Relaxed crystal structures

InGa3Sb4 (P-43m), relaxed in r2SCAN+rVV10:
{"group": "P-43m", "cell": {"a": 6.216}, "sites": [["In", "1a", 0, 0, 0], ["Ga", "3c", 0, 0.5, 0.5], ["Sb", "4e", 0.2583, 0.2583, 0.2583]]}

NdGaSb2 (I-42d), relaxed in r2SCAN+rVV10:
{"group": "I-42d", "cell": {"a": 4.334, "c": 45.216}, "sites": [["Nd", "8c", 0, 0, 0.1934], ["Ga", "8d", 0.1536, 0.25, 0.125], ["Sb", "4a", 0, 0, 0], ["Sb", "4b", 0, 0, 0.5], ["Sb", "8c", 0, 0, 0.3305]]}

KGaTe2 (I-42d), relaxed in r2SCAN+rVV10:
{"group": "I-42d", "cell": {"a": 7.868, "c": 9.1}, "sites": [["K", "4a", 0, 0, 0], ["Ga", "4b", 0, 0, 0.5], ["Te", "8d", 0.3336, 0.25, 0.125]]}
